Relaxed structures from a DFT study of an O vacancy near the interface of amorphous HfO2 on amorphous InGaZnO4

They can include metastable forms and reference structures, such as a clean host or a free molecule. Learned potentials proposed many of the starting structures, and made any amorphous part.

A periodic cell (Ga40Hf80In40O319Zn40, charge +1, net moment 1 μB), relaxed in HSE06:
519
Lattice="11 11 0 -11 11 0 0 0 26.3517" pbc="T T T"
O -4.939 8.425 0.112
O 6.06 8.422 0.11
O -3.099 12.088 0.063
O 7.938 12.081 0.064
In -9.291 9.309 0.231
In 1.722 9.324 0.238
O 4.358 5.731 0.433
O 4.385 16.731 0.416
O -5.825 11.116 0.474
O 5.201 11.105 0.49
Ga 0.865 4.31 0.713
O -7.564 8.306 0.672
O 3.433 8.285 0.662
Ga 0.887 15.312 0.719
In -1.37 2.081 0.928
O -0.599 5.594 0.882
In -1.412 13.126 0.912
O -0.548 16.667 0.938
Zn -5.704 13.047 0.984
Zn 5.219 13.043 1.017
O 0.199 7.964 1.121
O 0.183 19.065 1.148
O -3.327 9.797 1.512
O 7.669 9.793 1.516
Zn -4.026 7.465 1.578
Zn 6.973 7.487 1.585
O -3.808 5.398 1.69
In -8.988 12.058 1.678
O -3.809 16.419 1.677
In -6.124 9.574 1.793
In 4.843 9.566 1.807
In -1.293 9.519 1.867
O 0.742 10.287 1.854
In 1.886 12.027 1.918
In -1.305 20.559 1.912
O 0.772 2.762 1.982
O 1.834 5.333 1.989
O -10.205 10.376 2.021
Zn 7.257 11.603 2.038
O 0.745 13.817 1.985
O 1.864 16.329 1.974
Zn -3.704 11.605 2.072
Ga -1.993 5.491 2.213
In 3.628 6.611 2.191
O 3.643 13.144 2.221
O -7.312 13.18 2.183
Ga -2.008 16.514 2.246
In 3.658 17.576 2.17
O -2.223 7.435 2.308
O -2.223 18.447 2.325
O -4.387 13.419 2.404
O 6.614 13.415 2.391
Ga 0.614 17.711 2.394
Ga 0.643 6.748 2.453
O -1.738 3.642 2.642
O -1.757 14.677 2.629
O 9.293 11.833 2.684
O -1.743 11.89 2.679
O 5.348 7.748 2.773
O -5.65 7.755 2.767
O 3.202 10.429 2.821
O -7.798 10.517 2.807
Zn 2.977 3.793 2.899
Zn 2.966 14.769 2.928
Zn -4.798 15.226 2.918
Zn 6.205 15.216 2.951
O 1.977 7.808 3.105
O 1.998 18.726 3.061
O -5.142 10.839 3.39
O 5.857 10.838 3.391
O 4.512 4.912 3.473
Ga -9.248 9.479 3.456
O 4.505 15.912 3.477
O -0.542 5.912 3.627
Ga 1.631 9.601 3.568
O -0.534 16.928 3.646
Zn 4.234 11.908 3.717
Zn -6.72 11.968 3.694
In 0.119 3.845 3.781
Zn 8.142 13.432 3.833
In 0.105 14.845 3.792
O -0.711 9.283 3.924
Zn -2.833 13.463 3.861
O -0.728 20.29 3.96
O 1.215 11.598 4.098
O -3.358 5.99 4.535
In -1.902 7.592 4.514
O -3.353 16.968 4.529
In -1.907 18.581 4.53
O 2.004 3.983 4.579
In 10.192 11.337 4.634
In -0.812 11.36 4.598
O 1.99 15.018 4.595
In -5.22 7.192 4.736
In 5.77 7.176 4.737
Ga 6.837 10.366 4.842
Ga -4.167 10.379 4.854
O 3.668 17.892 4.946
O 3.662 6.842 4.955
O -3.729 8.647 4.982
O 7.265 8.632 4.981
O 6.783 14.281 5.032
O -4.229 14.264 5.051
O -0.697 2.564 5.182
O -2.83 11.66 5.248
O 8.178 11.656 5.237
O -0.807 13.649 5.192
O -8.853 9.564 5.277
O 2.046 9.421 5.424
O -7.289 12.697 5.383
O 3.741 12.676 5.403
In 3.62 4.851 5.557
In 3.602 15.898 5.552
Ga -3.76 4.825 5.901
Ga -3.762 15.81 5.902
Ga 2.991 8.024 6.141
Ga -8.013 8.11 6.094
In 2.009 11.609 6.088
Zn -5.581 13.152 6.074
Zn 5.429 13.158 6.059
In -8.963 11.621 6.162
O -5.384 5.629 6.301
O 5.623 5.624 6.307
O -5.051 11.093 6.322
O 5.98 11.079 6.323
O -1.093 7.488 6.453
O -0.048 10.736 6.496
O -1.15 18.492 6.494
O 0.007 21.702 6.5
O -6.268 8.492 6.725
O 4.739 8.477 6.723
Zn 0.37 8.784 6.761
Ga -0.357 3.029 6.944
Ga -0.378 14.055 6.944
Zn 0.295 19.76 6.852
Ga -3.268 11.978 7.094
Ga 7.723 11.958 7.09
O 1.777 18.482 7.302
O 0.067 4.748 7.408
O -2.681 4.889 7.396
O 1.804 7.421 7.386
O 0.042 15.775 7.438
O -2.705 15.884 7.414
Ga -6.124 10.148 7.49
Ga 4.866 10.149 7.466
O 3.28 4.5 7.57
Ga -1.242 6.078 7.576
O 0.985 12.922 7.588
O 3.258 15.559 7.562
Ga -1.288 17.082 7.617
O 0.975 1.892 7.658
O -1.812 2.157 7.749
Zn -5.478 6.976 7.729
Zn 5.543 6.973 7.733
O -7.886 10.664 7.718
O 3.122 10.704 7.696
O -4.542 13.236 7.715
O 6.469 13.242 7.696
O -1.817 13.17 7.77
Zn 1.734 5.605 8.098
O -2.56 10.59 8.073
O 8.465 10.577 8.062
Zn 1.711 16.653 8.079
In -0.62 11.377 8.431
In 10.379 11.391 8.464
O -3.843 7.293 8.689
O 7.175 7.288 8.7
O 0.58 9.526 8.83
In -3.213 3.456 8.924
In -3.218 14.453 8.94
O 0.563 20.529 8.863
O -5.257 10.415 9.05
O 5.747 10.42 9.024
Zn 2.016 2.269 9.2
Zn 2.008 13.268 9.152
Ga 4.189 4.536 9.266
O 4.491 6.439 9.258
O -0.76 6.65 9.319
In -3.451 9.194 9.273
In 7.537 9.201 9.272
Ga -8.65 9.985 9.292
Ga 2.357 9.998 9.253
Ga 4.176 15.548 9.251
O 4.489 17.442 9.266
O -0.775 17.671 9.349
Zn 5.483 12.397 9.444
Zn -5.508 12.391 9.465
O 3.914 13.699 9.527
O -7.078 13.684 9.559
O -7.379 8.901 10.025
O 3.615 8.91 10.012
O -4.912 15.487 10.005
O 6.091 15.484 9.99
O 2.388 5.387 10.112
Ga -0.113 8.313 10.054
O 2.364 16.419 10.099
Ga -0.135 19.331 10.107
O -8.864 11.467 10.294
O 2.128 11.476 10.265
O -3.838 12.964 10.3
O 7.16 12.959 10.281
O -0.924 11.9 10.389
O 10.069 11.917 10.418
In -4.688 6.597 10.546
Ga 3.141 7.135 10.543
O -2.002 3.957 10.596
In 6.307 6.605 10.554
O -1.735 9 10.59
O -2.021 14.966 10.626
Ga 3.143 18.136 10.564
O -1.758 20.028 10.613
Ga -1.392 5.682 10.779
Ga -1.406 16.69 10.802
O 1.34 13.764 10.934
O 1.344 2.75 10.974
O 1.376 7.89 11.061
O -4.528 8.772 11.087
O 6.454 8.78 11.081
Ga -6.093 9.835 11.12
Ga 4.889 9.842 11.112
O 1.375 18.912 11.08
O -5.979 11.662 11.306
O 5.002 11.671 11.28
In -2.678 11.688 11.38
In 8.301 11.681 11.383
Ga 1.695 4.41 11.647
O -2.842 6.427 11.605
Zn -10.368 11.625 11.573
Zn 0.63 11.614 11.55
In -7.62 12.845 11.588
In 3.357 12.855 11.557
Ga 1.68 15.417 11.623
O -2.851 17.445 11.623
Zn -4.225 14.375 11.708
Zn 6.761 14.365 11.691
O -0.018 5.204 11.9
O -6.468 6.733 11.873
O 4.527 6.734 11.868
O -0.023 16.213 11.909
O 3.467 14.93 12.13
O 3.482 3.918 12.157
In -1.151 3.244 12.467
In -2.426 8.447 12.532
In -1.148 14.251 12.489
O 0.286 9.954 12.561
In -2.434 19.459 12.555
O 0.263 20.951 12.561
O -6.764 9.416 12.8
O 4.226 9.425 12.796
Ga 4.451 5.231 12.893
Ga 1.04 8.326 12.949
O -3.073 13.179 12.902
O 7.922 13.183 12.89
Ga 4.445 16.223 12.888
O -2.918 10.509 13.009
O 8.037 10.514 13.015
Ga 1.035 19.331 12.969
O 6.166 15.529 13.146
O -0.232 1.577 13.203
O -0.231 12.57 13.185
O -4.826 15.54 13.16
O -0.624 7.488 13.341
O -8.37 12.022 13.328
O 2.632 12.036 13.312
O 1.998 6.707 13.44
O 1.994 17.705 13.448
O -0.629 18.489 13.354
Zn -5.472 8.27 13.512
Zn 5.521 8.287 13.513
O 1.164 3.929 13.596
O 1.149 14.921 13.589
Zn -3.256 5.797 13.708
Zn -3.258 16.811 13.731
O -3.77 7.636 13.83
O 7.219 7.648 13.848
Zn -0.725 10.726 13.95
O -1.617 4.613 13.984
Zn 10.29 10.732 13.966
O -1.624 15.62 13.998
Hf 0.215 5.737 14.121
Zn 3.249 10.339 14.144
Hf 0.217 16.733 14.13
Zn -7.735 10.33 14.153
Hf 1.426 2.136 14.468
Hf 1.424 13.128 14.465
Hf -3.58 11.98 14.633
Hf 7.416 11.975 14.627
O 4.25 5.528 14.718
O 1.838 8.864 14.737
O 4.247 16.522 14.713
O 1.839 19.863 14.739
O -5.347 13.269 15.084
O 5.652 13.265 15.082
Hf 2.979 7.154 15.261
O -6.288 8.212 15.336
O 4.711 8.217 15.339
Hf 2.981 18.148 15.263
O -2.037 10.896 15.383
O 8.962 10.892 15.378
Hf -5.34 15.248 15.407
Hf 5.66 15.244 15.401
O -10.335 11.319 15.512
O 0.663 11.323 15.509
O -3.661 5.195 15.66
O -4.914 10.838 15.723
O 6.088 10.837 15.728
O -2.566 13.365 15.72
O 8.439 13.363 15.71
O -3.663 16.203 15.686
O 1.639 5.684 15.814
O -8.126 13.623 15.85
O 2.872 13.622 15.846
O 1.641 16.677 15.822
O 0.102 2.791 15.94
O -0.805 6.019 15.904
O 0.094 13.797 15.936
O -0.802 17.016 15.917
O -7.657 10.743 16.06
O 3.337 10.75 16.052
Hf -1.821 4.278 16.185
Hf -1.818 15.276 16.203
Hf -6.479 12.266 16.528
Hf 4.522 12.264 16.528
Hf -1.002 1.16 16.565
Hf -0.999 12.162 16.57
Hf -9.688 9.741 16.716
Hf 1.315 9.744 16.712
Hf -5.158 9.045 16.782
Hf 5.847 9.041 16.783
O 7.52 8.045 16.942
O -3.485 8.051 16.938
O 2.402 7.865 17.134
O -0.193 8.265 17.128
O 2.403 18.865 17.134
O -0.191 19.262 17.137
O -5.616 15.292 17.343
O 5.391 15.296 17.338
Hf 0.594 6.415 17.431
Hf 0.598 17.411 17.443
Hf 1.759 3.35 17.483
Hf 1.763 14.351 17.481
O -0.12 4.346 17.645
O -0.116 15.341 17.655
O -0.514 10.608 17.81
O 10.482 10.607 17.81
O -5.903 7.419 17.92
O 5.102 7.417 17.923
O -2.694 4.626 17.953
O -5.151 12.475 18.041
O 5.853 12.476 18.042
O -2.688 15.62 17.972
Hf -1.953 8.758 18.134
Hf -1.953 19.752 18.14
Hf -4.255 6.116 18.159
Hf -4.25 17.11 18.159
O -1.667 1.978 18.29
O -1.66 12.978 18.298
O -7.53 13.282 18.261
O 3.477 13.284 18.258
O -8.746 10.265 18.356
O 2.26 10.264 18.354
O 2.1 5.149 18.543
O -5.899 9.93 18.519
O 5.103 9.931 18.516
O 2.105 16.149 18.548
O -3.038 10.404 18.557
O 7.963 10.399 18.558
O 1.033 1.989 18.673
O 1.041 12.984 18.666
Hf -7.455 8.506 19.01
Hf 3.549 8.507 19.014
Hf -5.783 14.214 19.15
Hf 5.222 14.217 19.149
O -2.871 7.192 19.202
O -2.869 18.184 19.207
Hf -1.178 3.775 19.288
O -0.407 6.143 19.314
Hf -1.166 14.769 19.306
O -0.406 17.134 19.325
Hf -1.319 11.408 19.639
Hf 9.675 11.412 19.633
O -5.161 5.298 19.702
O 1.676 7.775 19.691
Hf -4.682 11.255 19.742
Hf 6.316 11.256 19.74
Hf -8.441 11.845 19.681
Hf 2.565 11.844 19.68
O -5.152 16.289 19.708
O 1.673 18.772 19.69
O -1.009 8.98 19.964
O -1.012 19.969 19.971
O -4.162 13.504 20.169
O 6.84 13.509 20.172
Hf 1.38 5.773 20.36
O -6.442 12.278 20.369
O 4.563 12.274 20.37
Hf 1.383 16.766 20.368
O -2.363 4.776 20.529
O -8.006 9.923 20.615
O 3.002 9.925 20.616
O -10.479 11.176 20.613
O 0.533 11.174 20.614
O -2.347 15.769 20.557
O -1.301 2.199 20.734
O 0.414 4.041 20.715
O -6.736 7.602 20.66
O 4.268 7.599 20.662
O -1.279 13.186 20.744
O 0.429 15.033 20.727
O -6.822 14.831 20.795
O 4.178 14.827 20.791
Hf -1.738 6.682 20.903
O -2.886 11.169 20.918
O 8.114 11.169 20.916
Hf -1.739 17.685 20.913
Hf 0.807 9.126 21.032
Hf 0.807 20.124 21.031
O -5.002 9.918 21.436
O 5.995 9.924 21.439
O -8.728 12.999 21.385
O 2.286 12.996 21.386
Hf 4.674 5.725 21.59
Hf 4.679 16.718 21.586
Hf -3.464 3.551 21.735
O 0.166 7.03 21.741
Hf -3.489 14.556 21.731
O 0.168 18.027 21.745
Hf 0.374 2.245 21.843
O -3.072 7.829 21.865
Hf 0.394 13.229 21.861
O -3.086 18.83 21.865
O 2.549 5.925 21.973
O 2.551 16.929 21.981
Hf -6.804 9.215 22.235
Hf 4.192 9.227 22.25
O -4.483 5.214 22.282
Hf -6.874 13.334 22.31
Hf 4.138 13.329 22.315
O -4.489 16.222 22.293
Hf -3.09 9.778 22.385
Hf 7.901 9.778 22.38
O 2.088 8.684 22.6
O -0.919 9.558 22.571
O 2.083 19.685 22.603
O -0.923 20.545 22.579
O -2.047 5.631 22.848
O -6.944 11.226 22.825
O 4.056 11.228 22.847
O -4.838 13.429 22.888
O 6.178 13.434 22.892
O -2.048 16.659 22.875
O -5.902 7.385 23.083
O 5.092 7.396 23.092
O -2.254 2.882 23.222
O 4.146 4.282 23.216
O -2.278 13.895 23.215
O 4.155 15.284 23.206
O 0.578 0.827 23.435
Hf 1.542 6.957 23.432
Hf 1.536 17.959 23.437
O 0.415 3.401 23.509
O 0.618 11.816 23.452
O 0.405 14.385 23.524
Hf -3.744 6.728 23.554
Hf -3.752 17.739 23.565
O -2.474 11.119 24.017
O 8.52 11.126 24.011
O -3.741 8.771 24.111
O 7.255 8.781 24.111
Hf -1.319 4.431 24.327
O -7.755 13.096 24.293
O 3.261 13.113 24.293
Hf -1.297 15.417 24.312
Hf -0.586 10.416 24.363
Hf 10.399 10.413 24.36
O -7.01 9.267 24.483
O 3.974 9.277 24.505
O 0.108 6.017 24.587
O -4.856 11.317 24.582
O 6.134 11.33 24.6
Hf -3.66 13 24.556
Hf 7.351 12.994 24.559
O 0.094 17.032 24.602
O 2.962 6.342 24.691
O 2.961 17.354 24.698
Hf -6.844 11.233 24.837
Hf 1.192 2.087 24.941
O -5.098 5.862 24.886
O 0.627 8.633 24.89
Hf 4.136 11.247 24.873
O -5.111 16.862 24.894
O 0.62 19.63 24.891
Hf 1.206 13.065 24.996
Hf 3.997 4.37 25.175
O -2.488 6.373 25.24
Hf 3.993 15.358 25.163
Hf -6.407 7.43 25.298
Hf 4.578 7.436 25.314
O -2.506 17.397 25.278
O -2.804 3.65 25.521
O -2.774 14.64 25.537
O -5.437 14.1 25.731
Hf -0.827 7.275 25.847
Hf -3.692 10.03 25.778
Hf 7.291 10.03 25.783
O 5.539 14.097 25.767
O -0.127 0.778 25.946
O -0.282 3.32 25.924
O -1.679 9.251 25.887
O -0.192 11.813 25.917
O -0.275 14.36 25.94
Hf -0.844 18.294 25.86
O -1.686 20.266 25.884
O 2.255 3.665 26.012
O 2.257 14.684 25.992
O -8.599 11.307 26.078
O 2.389 11.377 26.124
Zn -4.192 4.795 26.247
Zn -4.147 15.826 26.227
